Relaxed structures: P63/mmc AuSn(10-10) on P63/mmc Ru(10-10)

1 cell of AuSn(10-10) on 2 of Ru(10-10), with [1-210] along [0001]; the film is strained by −1.6% and −3.4% in the plane and +2.9% along its normal. The learned potential PET-MAD placed the film on the substrate, for up to three pairs of terminations. DFT then relaxed up to 6 Å on each side of the interface, with the rest of the substrate held and the rest of the film rigid, and the same atoms of each slab alone.

The interface (8 Au, 20 Ru and 8 Sn atoms), relaxed in r2SCAN+rVV10:
36
Lattice="0 4.2669 0 -5.3983 0 0 0 0 38.4" pbc="T T F"
Ru -5.397 3.196 6.53
Ru -2.698 3.196 6.53
Ru -4.047 1.063 7.191
Ru -1.348 1.063 7.191
Ru -4.05 3.199 8.715
Ru -1.35 3.199 8.715
Ru -2.699 1.065 9.485
Ru 0 1.065 9.485
Ru -2.7 3.2 11.069
Ru -0.001 3.2 11.069
Ru -4.05 1.066 11.814
Ru -1.35 1.066 11.833
Ru -4.049 3.199 13.405
Ru -1.35 3.2 13.426
Ru -5.391 1.066 14.178
Ru -2.708 1.066 14.178
Ru -5.352 3.2 15.674
Ru -2.746 3.2 15.674
Ru -1.35 1.067 16.413
Ru -4.049 1.066 16.483
Sn -1.352 3.2 18.053
Au -5.377 1.066 19.161
Au -2.726 1.067 19.16
Sn -4.051 3.2 20.477
Sn -1.353 1.067 21.677
Au -2.701 3.2 22.984
Au -0.005 3.2 22.983
Sn -4.053 1.067 24.309
Sn -1.353 3.197 25.508
Au -2.701 1.066 26.838
Au -0.001 1.065 26.839
Sn -4.052 3.2 28.099
Sn -1.349 1.069 29.402
Au -2.695 3.204 30.62
Au -0.01 3.202 30.624
Sn -4.051 1.07 31.861

The strained slab of P63/mmc AuSn(10-10) alone (8 Au and 8 Sn atoms), relaxed in r2SCAN+rVV10:
16
Lattice="0 4.2669 0 -5.3983 0 0 0 0 28" pbc="T T F"
Sn -1.357 3.314 7.087
Au -2.713 1.181 8.299
Au -0.001 1.181 8.305
Sn -4.054 3.309 9.508
Sn -1.357 1.073 10.818
Au -2.715 3.204 12.071
Au 0 3.205 12.076
Sn -4.058 1.067 13.392
Sn -1.358 3.198 14.591
Au -2.706 1.066 15.922
Au -0.006 1.066 15.922
Sn -4.056 3.201 17.182
Sn -1.354 1.069 18.486
Au -2.7 3.204 19.703
Au -0.015 3.202 19.708
Sn -4.056 1.07 20.944
